Relaxed crystal structures

In2Ga3As3S3 (Pmm2), relaxed in HSE06:
{"group": "Pmm2", "cell": {"a": 4.015, "b": 12.205, "c": 5.659}, "sites": [["In", "2g", 0, 0.3392, 0], ["Ga", "1a", 0, 0, 0.0323], ["Ga", "2h", 0.5, 0.1637, 0.5271], ["As", "1c", 0.5, 0, 0.7811], ["As", "2g", 0, 0.1652, 0.2776], ["S", "1b", 0, 0.5, 0.2412], ["S", "2h", 0.5, 0.3282, 0.7285]]}

Ag2In2GeSe6 (Cc), relaxed in HSE06:
{"group": "Cc", "cell": {"a": 12.933, "b": 7.646, "c": 12.864, "beta": 109.16}, "sites": [["Ag", "4a", 0, 0.0928, 0], ["Ag", "4a", 0.1998, 0.2922, 0.6571], ["In", "4a", 0.0152, 0.4083, 0.305], ["In", "4a", 0.3409, 0.0637, 0.0036], ["Ge", "4a", 0.2704, 0.23, 0.2472], ["Se", "4a", 0.009, 0.2604, 0.4867], ["Se", "4a", 0.1983, 0.0154, 0.8058], ["Se", "4a", 0.1991, 0.2565, 0.056], ["Se", "4a", 0.2185, 0.4808, 0.3239], ["Se", "4a", 0.3916, 0.2259, 0.6178], ["Se", "4a", 0.4612, 0.2421, 0.2985]]}

In5P3Te3 (Pmm2), relaxed in HSE06:
{"group": "Pmm2", "cell": {"a": 4.264, "b": 12.861, "c": 6.063}, "sites": [["In", "1a", 0, 0, 0], ["In", "2g", 0, 0.3295, 0.037], ["In", "2h", 0.5, 0.1561, 0.4986], ["P", "1c", 0.5, 0, 0.7591], ["P", "2g", 0, 0.1589, 0.2578], ["Te", "1b", 0, 0.5, 0.3077], ["Te", "2h", 0.5, 0.3443, 0.7336]]}

In5P3Te3 (Cm), relaxed in HSE06:
{"group": "Cm", "cell": {"a": 7.359, "b": 12.749, "c": 7.478, "beta": 109.03}, "sites": [["In", "4b", 0, 0.3338, 0], ["In", "2a", 0.4647, 0, 0.4571], ["In", "4b", 0.9947, 0.1598, 0.4553], ["P", "2a", 0.1036, 0, 0.3166], ["P", "4b", 0.12, 0.3343, 0.3599], ["Te", "2a", 0.6603, 0, 0.8591], ["Te", "4b", 0.1004, 0.1471, 0.8606]]}

In2Ga3P3Te3 (Cm), relaxed in HSE06:
{"group": "Cm", "cell": {"a": 7.109, "b": 12.389, "c": 7.13, "beta": 108.25}, "sites": [["Ga", "4b", 0, 0.3372, 0], ["Ga", "2a", 0.4677, 0, 0.4517], ["In", "4b", 0.9981, 0.1617, 0.4539], ["P", "2a", 0.125, 0, 0.3171], ["P", "4b", 0.1131, 0.343, 0.3488], ["Te", "2a", 0.6434, 0, 0.8506], ["Te", "4b", 0.1106, 0.1552, 0.8762]]}

Zn3In2Se6 (R3), relaxed in HSE06:
{"group": "R3", "cell": {"a": 7.042, "c": 20.024}, "sites": [["Zn", "9b", 0.0029, 0.3153, 0], ["In", "3a", 0, 0, 0.1629], ["In", "3a", 0, 0, 0.4975], ["Se", "3a", 0, 0, 0.2947], ["Se", "3a", 0, 0, 0.6282], ["Se", "3a", 0, 0, 0.9522], ["Se", "9b", 0.0296, 0.3624, 0.4565]]}

In4AlAs3Se3 (Pmm2), relaxed in HSE06:
{"group": "Pmm2", "cell": {"a": 4.182, "b": 12.523, "c": 5.947}, "sites": [["Al", "1a", 0, 0, 0], ["In", "2g", 0, 0.3409, 0.0122], ["In", "2h", 0.5, 0.1645, 0.5039], ["As", "1c", 0.5, 0, 0.2274], ["As", "2g", 0, 0.1629, 0.7699], ["Se", "1b", 0, 0.5, 0.7511], ["Se", "2h", 0.5, 0.3465, 0.2877]]}
